Relaxed structures from a DFT study of an O vacancy near the interface of SiO2 on Si(001)

They can include metastable forms and reference structures, such as a clean host or a free molecule. Learned potentials proposed many of the starting structures, and made any amorphous part.

A periodic cell (H6O85Si166, charge -1, net moment 1 μB), relaxed in r2SCAN:
257
Lattice="12.1738 0 0 0 12.1738 0 -0.3008 0.1299 29.8115" pbc="T T T"
O 5.994 6.039 0.069
Si 9.388 11.238 0.11
O 3.871 1.36 0.18
Si 2.483 8.934 0.416
Si 2.319 0.884 0.495
O 10.451 10.079 0.467
Si 4.505 5.516 0.61
Si 11.754 7.667 0.622
Si 7.145 10.553 0.624
Si 5.333 1.906 0.703
Si 11.953 3.894 0.7
Si 7.478 6.59 0.658
Si 9.601 3.276 0.87
O 9.909 0.298 0.999
Si 2.354 10.967 1.683
Si 3.545 7.309 1.804
Si 6.151 0.065 1.927
Si 1.157 2.403 1.9
Si 7.227 8.568 1.915
Si 10.939 9.42 1.916
Si 8.443 4.948 2.021
Si 12.132 5.851 1.96
Si 4.85 3.72 2.064
Si 9.694 1.392 2.205
Si 4.205 11.547 3.144
Si 1.788 6.625 3.243
Si 5.349 7.988 3.224
Si 0.541 10.409 3.159
Si 2.942 3.116 3.293
Si 9.065 9.079 3.316
Si 7.843 0.681 3.429
Si 11.622 1.774 3.424
Si 6.673 4.272 3.401
Si 10.279 5.54 3.37
Si 1.153 8.536 4.532
Si 3.573 1.208 4.557
Si 6.021 6.167 4.635
Si 4.78 9.784 4.621
Si 10.912 3.665 4.678
Si 2.388 4.898 4.705
Si 9.68 7.33 4.745
Si 8.47 10.949 4.661
Si -0.022 12.104 4.713
Si 7.233 2.472 4.784
Si 1.805 0.601 6.013
Si 5.359 1.825 6.017
Si 0.549 4.296 6.042
Si 4.224 5.516 6.026
Si 11.549 7.962 6.01
Si 2.956 9.144 5.967
Si 6.621 10.356 6.004
Si 10.288 11.549 6.04
Si 9.096 3.064 6.069
Si 7.829 6.725 6.052
Si 9.693 1.221 7.392
Si 1.169 2.446 7.365
Si 4.801 3.669 7.372
Si 8.458 4.894 7.406
Si -0.047 6.128 7.384
Si 3.592 7.342 7.367
Si 7.231 8.55 7.401
Si 10.905 9.747 7.413
Si 2.383 10.956 7.371
Si 6.011 12.184 7.37
Si 7.845 0.632 8.73
Si 11.517 1.851 8.741
Si 2.982 3.073 8.736
Si 6.624 4.267 8.749
Si 10.296 5.515 8.745
Si 1.777 6.722 8.743
Si 4.195 11.567 8.741
Si 5.412 7.93 8.758
Si 9.066 9.138 8.767
Si 0.555 10.388 8.754
Si -0.052 0.048 10.117
Si 3.585 1.241 10.092
Si 7.253 2.454 10.111
Si 10.92 3.688 10.106
Si 2.395 4.896 10.111
Si 6.01 6.088 10.131
Si 9.66 7.298 10.133
Si 1.147 8.545 10.094
Si 4.807 9.759 10.113
Si 8.457 10.991 10.099
Si 5.412 1.845 11.448
Si 2.972 9.136 11.447
Si 1.77 0.659 11.482
Si 9.081 3.1 11.464
Si 0.59 4.274 11.471
Si 4.192 5.493 11.521
Si 7.834 6.674 11.507
Si 11.499 7.923 11.456
Si 6.63 10.393 11.461
Si 10.278 11.623 11.455
Si 9.696 1.295 12.822
Si -0.012 6.1 12.81
Si 7.207 8.546 12.788
Si 10.85 9.763 12.77
Si 2.358 10.962 12.775
Si 6.018 12.223 12.828
Si 1.209 2.482 12.893
Si 4.827 3.637 12.852
Si 8.464 4.861 12.92
Si 3.555 7.344 12.858
Si 9.006 9.198 14.127
Si 0.518 10.325 14.092
Si 4.167 11.559 14.142
Si 7.845 0.749 14.173
Si 11.515 1.899 14.21
Si 10.374 5.513 14.188
Si 5.396 7.981 14.174
Si 3.072 3.01 14.297
Si 6.597 4.222 14.289
Si 1.756 6.695 14.257
Si 9.742 7.403 15.443
Si 8.385 11.067 15.447
Si -0.081 12.154 15.42
Si 6.001 6.164 15.499
Si 3.616 1.107 15.648
Si 10.937 3.709 15.63
Si 2.52 4.89 15.613
Si 1.071 8.549 15.563
Si 4.799 9.788 15.563
Si 7.166 2.389 15.771
Si 7.968 6.588 16.662
Si 10.298 11.444 16.724
Si 1.793 0.108 16.808
Si 2.849 9.367 16.82
Si 6.461 10.934 16.799
Si 8.913 3.554 16.895
Si 0.685 4.323 16.924
Si 11.27 8.473 16.891
Si 5.552 1.05 17.049
Si 4.325 5.578 17.022
O 8.317 5.065 17.16
O 10.753 9.967 17.273
O 2.338 10.83 17.341
O 0.39 5.781 17.594
H 4.818 4.368 17.75
H 10.054 0.159 17.893
O 7.874 7.622 17.926
O 1.277 0.773 18.206
O 1.02 3.364 18.21
O 3.089 8.442 18.169
O 6.918 10.164 18.197
O 9.276 3.107 18.437
O 11.367 7.859 18.407
Si 4.163 7.316 18.646
Si 11.721 6.355 18.842
Si 7.056 8.676 18.823
Si 1.578 2.105 19.049
O 10.373 5.498 19.022
O 5.562 8.08 18.973
Si 4.589 1.37 19.258
O 3.186 2.228 19.254
Si 9.685 4.162 19.606
O 4.274 12.067 19.893
O 3.729 6.746 20.129
O 0.449 6.332 20.166
O 7.856 8.807 20.222
O 5.567 2.148 20.297
O 8.396 4.618 20.442
O 0.782 1.969 20.456
O 10.781 3.448 20.523
H 2.087 11.084 20.724
O 6.073 5.716 20.81
O 10.562 0.909 21.149
O 7.94 1.442 21.11
H 2.414 7.991 21.082
O 8.75 11.142 21.139
Si 3.443 11.421 21.149
Si 11.541 2.211 21.195
Si 4.712 6.381 21.381
Si 7.277 4.924 21.538
Si 8.138 9.699 21.54
Si 6.52 2.035 21.598
Si 9.092 0.45 21.661
Si 0.556 6.946 21.65
O 4.198 10.086 21.665
O 1.734 8.043 21.764
O 11.331 7.653 22.035
O 6.742 3.532 22.172
O 5.096 7.711 22.205
O 3.967 5.288 22.302
O 6.729 9.851 22.308
O 3.382 0.305 22.379
O 9.197 9.023 22.54
O 0.792 5.678 22.631
Si 5.245 9.277 22.577
O 11.814 2.646 22.731
O 5.852 1.124 22.779
O 7.805 5.848 22.763
O 3.875 2.741 23.134
O 9.992 4.552 23.178
Si 10.409 8.224 23.219
O 9.005 0.551 23.277
Si 4.315 1.202 23.337
Si 3.875 4.284 23.562
Si 8.987 5.632 23.847
Si 11.03 3.511 23.853
O 9.776 7.014 24.099
Si 1.088 5.337 24.173
O 11.31 9.121 24.228
O 4.981 9.47 24.171
O 2.474 4.542 24.314
O 11.279 0.195 24.433
Si 9.852 0.933 24.588
O 5.079 4.576 24.614
O -0.078 4.351 24.735
O 10.134 2.515 24.754
O 4.147 0.719 24.891
O 1.166 6.717 24.993
O 1.684 11.98 24.97
O 4.772 7.107 25.161
O 8.443 5.069 25.25
Si 5.416 8.564 25.447
O 7.042 8.515 25.595
Si 0.193 12.121 25.589
Si 4.992 5.654 25.824
Si 11.187 9.333 25.84
Si 2.946 0.267 25.92
O 9.079 0.45 25.897
O 9.591 9.375 26.086
O -0.259 10.718 26.297
O 0.283 1.284 26.55
Si 1.156 7.363 26.475
O 2.262 8.55 26.539
O 11.883 8.096 26.646
Si 8.074 9.252 26.615
Si 7.789 5.071 26.722
O 6.347 5.792 26.676
O 3.776 5.21 26.76
O 4.801 9.099 26.846
O 7.479 10.748 26.808
O 3.244 11.12 26.836
O 7.445 3.563 27.176
Si 8.296 12.092 27.184
Si 1.672 1.771 27.334
Si 3.303 9.556 27.276
O 1.94 3.407 27.491
O 1.445 6.119 27.506
O 7.283 1.036 27.742
O 8.772 5.867 27.736
Si 2.549 4.921 27.757
O 8.162 8.45 28.012
Si 7.307 2.516 28.393
O 9.344 11.722 28.354
O 1.391 1.108 28.799
Si 8.755 7.137 28.782
O 3.047 9.394 28.865
H -0.11 4.259 29.1
O 5.921 2.606 29.239
O 3.181 5.09 29.243
H 6.061 10.486 29.186
O 8.598 2.792 29.313
O 10.284 7.425 29.305
O 0.694 8.439 29.79

A periodic cell (H6O85Si166, charge -1, net moment 1 μB), relaxed in r2SCAN:
257
Lattice="12.1738 0 0 0 12.1738 0 -0.3008 0.1299 29.8115" pbc="T T T"
O 0.972 8.338 0.016
O 5.986 6.069 0.114
Si 9.374 11.253 0.128
O 3.771 1.402 0.174
Si 2.461 8.964 0.427
Si 12.034 3.985 0.522
O 10.43 10.099 0.513
Si 2.208 0.989 0.559
Si 4.492 5.548 0.64
Si 7.125 10.57 0.638
Si 5.257 1.913 0.676
Si 7.476 6.61 0.692
Si 11.747 7.662 0.669
Si 9.689 3.332 0.878
O 9.876 0.332 0.997
Si 2.306 11.015 1.679
Si 3.518 7.337 1.831
Si 6.103 0.086 1.92
Si 7.215 8.589 1.94
Si 10.918 9.424 1.949
Si 1.084 2.53 1.955
Si 8.454 4.955 2.032
Si 12.122 5.813 1.963
Si 4.823 3.728 2.069
Si 9.68 1.433 2.203
Si 4.165 11.565 3.144
Si 5.33 8.008 3.241
Si 0.52 10.424 3.179
Si 2.914 3.143 3.318
Si 1.752 6.638 3.255
Si 9.044 9.096 3.347
Si 7.818 0.704 3.413
Si 11.6 1.79 3.442
Si 6.662 4.285 3.392
Si 10.274 5.578 3.382
Si 1.13 8.548 4.543
Si 3.548 1.228 4.562
Si 6 6.173 4.637
Si 4.751 9.807 4.625
Si 10.883 3.687 4.677
Si 2.374 4.926 4.724
Si 8.439 10.976 4.664
Si 12.119 12.119 4.727
Si 7.211 2.485 4.781
Si 9.649 7.342 4.771
Si 1.78 0.612 6.016
Si 5.339 1.836 6.017
Si 0.524 4.308 6.04
Si 4.209 5.534 6.04
Si 11.523 7.975 6.02
Si 2.932 9.158 5.974
Si 6.595 10.374 6.008
Si 10.26 11.557 6.049
Si 9.075 3.08 6.069
Si 7.799 6.74 6.065
Si 9.672 1.235 7.393
Si 1.147 2.46 7.366
Si 4.783 3.679 7.38
Si 8.432 4.904 7.411
Si -0.069 6.137 7.387
Si 3.574 7.358 7.381
Si 7.201 8.564 7.41
Si 10.878 9.757 7.42
Si 2.362 10.97 7.381
Si 5.99 12.198 7.379
Si 7.829 0.64 8.733
Si 11.499 1.859 8.741
Si 2.962 3.081 8.738
Si 10.274 5.523 8.746
Si 1.756 6.727 8.746
Si 4.176 11.576 8.748
Si 6.605 4.273 8.758
Si 5.39 7.944 8.773
Si 9.043 9.143 8.772
Si 0.533 10.396 8.756
Si -0.07 0.056 10.116
Si 3.567 1.249 10.092
Si 7.238 2.459 10.114
Si 10.902 3.694 10.104
Si 2.377 4.901 10.111
Si 5.992 6.095 10.133
Si 9.64 7.304 10.136
Si 1.127 8.55 10.092
Si 4.787 9.77 10.121
Si 8.44 10.997 10.1
Si 5.398 1.845 11.447
Si 2.95 9.139 11.445
Si 1.751 0.662 11.482
Si 9.069 3.103 11.467
Si 0.572 4.278 11.472
Si 4.175 5.496 11.52
Si 7.82 6.678 11.511
Si 11.483 7.926 11.458
Si 6.616 10.397 11.464
Si 10.265 11.625 11.456
Si 9.688 1.298 12.822
Si -0.028 6.102 12.812
Si 7.194 8.548 12.791
Si 10.839 9.766 12.771
Si 2.336 10.962 12.771
Si 6.002 12.223 12.831
Si 1.192 2.485 12.893
Si 4.816 3.639 12.85
Si 8.454 4.864 12.922
Si 3.538 7.348 12.856
Si 8.998 9.194 14.123
Si 0.506 10.324 14.096
Si 4.146 11.549 14.134
Si 7.839 0.747 14.161
Si 11.503 1.902 14.217
Si 10.364 5.51 14.193
Si 5.38 7.977 14.171
Si 3.059 3.01 14.286
Si 6.587 4.226 14.283
Si 1.744 6.697 14.253
Si 9.729 7.4 15.446
Si 8.38 11.064 15.437
Si -0.092 12.153 15.427
Si 5.988 6.164 15.499
Si 3.597 1.099 15.628
Si 10.937 3.711 15.646
Si 2.519 4.891 15.601
Si 1.059 8.545 15.566
Si 4.78 9.78 15.557
Si 7.166 2.393 15.748
Si 7.954 6.589 16.665
Si 10.287 11.436 16.73
Si 1.784 0.104 16.814
Si 2.837 9.353 16.83
Si 6.453 10.924 16.777
Si 8.903 3.553 16.897
Si 0.705 4.321 16.931
Si 11.261 8.461 16.897
Si 5.553 1.045 16.985
Si 4.316 5.574 17.024
O 8.303 5.062 17.15
O 10.74 9.956 17.272
O 2.329 10.822 17.336
O 0.427 5.784 17.596
H 4.803 4.352 17.733
H 10.038 0.148 17.899
O 7.856 7.62 17.93
O 1.277 0.77 18.213
O 1.076 3.359 18.203
O 3.073 8.424 18.178
O 6.903 10.162 18.177
O 9.25 3.096 18.436
O 11.364 7.84 18.407
Si 4.153 7.302 18.663
Si 11.738 6.339 18.841
Si 7.038 8.681 18.824
O 10.403 5.454 18.983
O 5.543 8.086 18.971
Si 1.615 2.097 19.055
Si 4.641 1.333 19.183
O 3.229 2.179 19.242
Si 9.697 4.142 19.601
O 4.37 12.002 19.777
O 3.733 6.715 20.144
O 5.675 2.122 20.155
O 0.45 6.313 20.172
O 7.839 8.827 20.217
O 8.432 4.648 20.441
O 0.825 1.991 20.464
O 10.787 3.41 20.506
H 2.171 10.996 20.555
O 6.099 5.733 20.793
Si 3.495 11.389 21.027
O 10.638 0.864 21.143
O 8.058 1.476 21.066
H 2.423 7.956 21.105
Si 11.572 2.198 21.197
O 8.751 11.143 21.152
Si 4.731 6.358 21.396
Si 6.597 2.021 21.48
Si 7.291 4.924 21.526
Si 8.138 9.698 21.548
Si 9.155 0.442 21.66
Si 0.555 6.926 21.661
O 4.232 10.11 21.69
O 1.725 8.033 21.764
O 11.324 7.62 22.036
O 3.374 0.385 22.143
O 6.747 3.509 22.098
O 5.083 7.706 22.202
O 4.042 5.233 22.323
O 6.741 9.83 22.337
O 9.204 9.002 22.52
O 5.906 1.048 22.584
O 0.8 5.662 22.64
Si 5.253 9.264 22.606
O 11.81 2.651 22.73
O 7.792 5.823 22.775
Si 4.384 1.118 23.167
O 3.969 2.673 23.171
O 9.966 4.526 23.23
Si 10.404 8.203 23.217
O 9.075 0.553 23.274
Si 3.915 4.22 23.583
Si 11.034 3.496 23.875
Si 8.961 5.621 23.88
O 9.762 7.003 24.103
Si 1.113 5.297 24.177
O 11.305 9.114 24.209
O 4.992 9.421 24.202
O 2.479 4.466 24.261
O 11.357 0.188 24.434
O 4.312 0.374 24.608
Si 9.919 0.901 24.604
O -0.066 4.332 24.745
O 5.069 4.516 24.683
O 10.181 2.485 24.796
O 1.767 11.876 24.855
O 1.203 6.658 25.021
O 4.801 7.049 25.148
O 8.38 5.102 25.281
Si 5.439 8.501 25.469
O 7.067 8.489 25.614
Si 0.315 12.078 25.55
Si 3.125 12.249 25.707
Si 11.199 9.339 25.822
O 9.134 0.405 25.901
Si 4.941 5.613 25.876
O 9.605 9.404 26.082
O -0.19 10.697 26.268
O 0.506 1.216 26.484
Si 1.142 7.352 26.483
O 2.267 8.515 26.524
O 11.871 8.087 26.614
Si 8.09 9.261 26.623
O 3.309 11.009 26.743
Si 7.747 5.079 26.767
O 3.662 5.221 26.756
O 6.276 5.748 26.765
O 7.484 10.755 26.802
O 4.822 8.98 26.89
O 7.458 3.559 27.206
Si 8.322 12.086 27.19
Si 3.325 9.479 27.278
O 1.793 3.493 27.577
O 1.39 6.182 27.586
Si 0.691 2.259 27.743
O 7.333 1.045 27.754
Si 2.467 4.965 27.818
O 8.735 5.895 27.759
H 11.535 2.837 27.887
O 8.184 8.481 28.03
Si 7.318 2.518 28.432
O 9.355 11.696 28.367
Si 8.75 7.161 28.812
O 1.128 1.241 28.936
O 3.027 9.387 28.864
O 5.9 2.575 29.236
H 6.049 10.475 29.199
O 3.185 5.139 29.262
O 10.272 7.443 29.344
O 8.585 2.826 29.368

A periodic cell (H6O85Si166, charge +2), relaxed in HSE06:
257
Lattice="12.1738 0 0 0 12.1738 0 -0.3008 0.1299 29.8115" pbc="T T T"
O 0.98 8.276 0.033
O 5.99 6.07 0.083
O 3.828 1.293 0.162
Si 9.402 11.237 0.181
Si 2.286 0.819 0.465
Si 2.454 8.927 0.475
O 10.438 10.053 0.524
Si 4.509 5.512 0.598
Si 11.722 7.663 0.638
Si 5.302 1.819 0.673
Si 7.462 6.641 0.656
Si 7.148 10.562 0.657
Si 9.462 3.258 0.916
O 9.937 0.267 1.106
Si 11.834 3.794 1.153
Si 2.323 10.954 1.72
Si 3.54 7.294 1.817
Si 1.261 2.361 1.946
Si 7.206 8.585 1.947
Si 6.111 0.039 1.96
Si 4.862 3.687 2.011
Si 8.404 4.997 2.038
Si 10.921 9.405 1.972
Si 12.109 5.882 2.071
Si 9.633 1.389 2.251
Si 5.327 7.998 3.245
Si 0.517 10.422 3.189
Si 4.174 11.541 3.176
Si 2.991 3.144 3.329
Si 1.797 6.66 3.291
Si 11.569 1.873 3.437
Si 6.64 4.275 3.399
Si 10.217 5.571 3.424
Si 9.035 9.093 3.352
Si 7.781 0.686 3.468
Si 3.571 1.213 4.581
Si 5.993 6.171 4.638
Si 1.141 8.566 4.572
Si 4.755 9.787 4.645
Si 10.874 3.723 4.735
Si 2.38 4.916 4.73
Si 8.446 10.965 4.684
Si -0.033 12.149 4.707
Si 7.208 2.497 4.801
Si 9.643 7.368 4.794
Si 1.788 0.634 6.02
Si 5.343 1.845 6.04
Si 4.211 5.533 6.048
Si 11.532 7.98 6.03
Si 2.94 9.162 5.998
Si 6.597 10.37 6.019
Si 10.268 11.591 6.039
Si 9.062 3.081 6.097
Si 0.538 4.322 6.062
Si 7.791 6.733 6.069
Si 9.671 1.241 7.41
Si 1.145 2.468 7.379
Si 4.778 3.685 7.394
Si 8.429 4.913 7.425
Si -0.065 6.15 7.402
Si 3.573 7.356 7.39
Si 7.206 8.564 7.413
Si 10.894 9.78 7.409
Si 2.358 10.981 7.384
Si 5.992 12.2 7.385
Si 7.824 0.647 8.739
Si 11.495 1.871 8.749
Si 2.957 3.093 8.75
Si 4.173 11.593 8.748
Si 6.601 4.283 8.765
Si 10.274 5.534 8.75
Si 1.759 6.736 8.756
Si 5.393 7.949 8.773
Si 9.05 9.161 8.759
Si 0.535 10.409 8.761
Si -0.072 0.067 10.117
Si 3.565 1.262 10.097
Si 7.236 2.47 10.115
Si 10.897 3.708 10.108
Si 2.37 4.912 10.119
Si 5.991 6.106 10.134
Si 9.642 7.322 10.126
Si 1.126 8.56 10.091
Si 4.785 9.781 10.111
Si 8.439 11.004 10.095
Si 5.397 1.862 11.448
Si 2.952 9.149 11.434
Si 10.26 11.637 11.449
Si 1.747 0.675 11.48
Si 9.061 3.12 11.466
Si 0.562 4.293 11.475
Si 4.172 5.51 11.516
Si 7.821 6.694 11.502
Si 11.48 7.938 11.451
Si 6.613 10.408 11.452
Si 6.005 0.061 12.818
Si 9.683 1.31 12.809
Si 4.815 3.66 12.845
Si -0.044 6.118 12.811
Si 3.536 7.362 12.846
Si 7.186 8.561 12.779
Si 10.832 9.778 12.757
Si 2.332 10.969 12.755
Si 1.184 2.499 12.886
Si 8.447 4.884 12.918
Si 7.836 0.766 14.15
Si 8.988 9.213 14.104
Si 0.5 10.335 14.076
Si 4.147 11.553 14.105
Si 11.493 1.914 14.201
Si 10.347 5.531 14.196
Si 1.736 6.716 14.232
Si 5.377 7.987 14.161
Si 3.054 3.031 14.266
Si 6.579 4.257 14.283
Si 9.701 7.429 15.44
Si 8.384 11.082 15.419
Si -0.098 12.164 15.401
Si 5.985 6.193 15.514
Si 1.047 8.558 15.544
Si 4.774 9.791 15.536
Si 3.596 1.108 15.578
Si 10.921 3.718 15.631
Si 2.509 4.914 15.576
Si 7.158 2.416 15.73
Si 7.943 6.633 16.703
Si 6.455 10.93 16.747
Si 10.291 11.448 16.713
Si 1.793 0.115 16.765
Si 2.825 9.366 16.802
Si 5.545 1.043 16.93
Si 8.885 3.583 16.888
Si 0.695 4.332 16.895
Si 11.247 8.477 16.872
Si 4.293 5.591 17.014
O 8.304 5.097 17.14
O 10.747 9.973 17.253
O 2.331 10.838 17.297
O 0.378 5.784 17.557
H 4.776 4.372 17.727
H 10.043 0.163 17.879
O 7.848 7.638 17.999
O 1.318 0.799 18.161
O 1.119 3.386 18.16
O 3.041 8.436 18.153
O 6.9 10.182 18.157
O 9.203 3.119 18.429
O 11.322 7.838 18.375
Si 4.123 7.327 18.646
Si 11.71 6.344 18.807
Si 6.996 8.718 18.838
O 5.5 8.129 18.94
Si 1.641 2.121 19.005
O 10.397 5.447 19.017
Si 4.652 1.323 19.126
O 3.256 2.191 19.239
Si 9.661 4.142 19.603
O 4.329 12.007 19.759
O 5.77 2.027 20.072
O 0.456 6.345 20.118
O 3.731 6.786 20.161
O 7.655 8.905 20.309
O 0.809 1.993 20.389
O 8.395 4.674 20.44
O 10.718 3.361 20.508
H 2.087 11.059 20.556
O 6.131 5.929 20.906
H 2.314 8.08 21.016
Si 3.406 11.497 20.994
O 10.652 0.804 21.119
Si 11.565 2.161 21.137
O 8.123 1.512 21.235
O 8.631 11.143 21.33
Si 6.615 2.024 21.443
Si 4.688 6.431 21.427
Si 7.266 4.956 21.529
Si 0.522 6.976 21.59
Si 9.202 0.42 21.747
O 1.627 8.15 21.684
Si 8.022 9.688 21.667
O 4.124 10.266 21.812
O 6.631 3.541 22
O 11.249 7.582 21.971
O 3.309 0.521 22.088
O 4.051 5.21 22.268
O 4.853 7.788 22.346
O 5.889 1.056 22.534
O 0.867 5.74 22.577
O 9.1 8.927 22.579
O 6.629 9.776 22.553
O 11.863 2.607 22.667
Si 5.094 9.339 22.651
O 7.808 5.726 22.842
Si 4.387 1.123 23.122
Si 10.357 8.128 23.184
O 4.018 2.657 23.347
O 9.981 4.396 23.255
O 9.32 0.484 23.362
Si 3.966 4.243 23.561
Si 11.139 3.441 23.843
Si 9.009 5.512 23.892
Si 1.173 5.334 24.093
O 9.79 6.908 24.089
O 2.542 4.52 24.24
O 11.303 9.013 24.165
O 11.708 0.132 24.408
O 4.626 9.665 24.392
O 4.35 0.167 24.466
O 1.989 11.17 24.507
Si 10.249 0.808 24.633
O 5.148 4.635 24.601
O 0.019 4.352 24.655
O 10.461 2.391 24.859
O 1.275 6.674 24.972
Si 3.531 11.062 24.973
O 4.804 7.169 25.087
O 8.482 5.002 25.322
Si 0.706 11.772 25.375
O 7.018 8.708 25.525
Si 5.419 8.557 25.583
Si 5.016 5.707 25.791
Si 11.275 9.222 25.774
O 9.53 0.273 25.961
O 9.688 9.359 26.081
O 0.014 10.521 26.17
O 1.267 0.844 26.282
Si 1.165 7.208 26.482
O 6.377 5.932 26.617
O -0.266 7.966 26.601
Si 8.155 9.309 26.57
O 3.431 10.764 26.552
O 3.793 5.269 26.724
O 2.329 8.324 26.673
Si 7.766 5.113 26.751
O 7.637 10.821 26.784
O 4.877 8.843 27.069
Si 8.527 12.12 27.16
O 7.286 3.671 27.26
H 11.891 2.504 27.391
Si 3.351 9.341 27.372
O 7.518 1.135 27.53
Si 1.083 1.978 27.474
O 2.079 3.312 27.499
O 1.392 5.945 27.492
Si 2.6 4.854 27.729
O 8.76 5.871 27.779
O 8.163 8.445 27.929
Si 7.321 2.503 28.353
O 9.408 11.76 28.455
O 1.246 1.102 28.837
Si 8.739 7.171 28.773
O 3.005 9.467 28.923
O 5.952 2.384 29.211
O 3.223 5.087 29.209
H 6.095 10.504 29.199
O 8.593 2.833 29.298
O 10.262 7.441 29.325
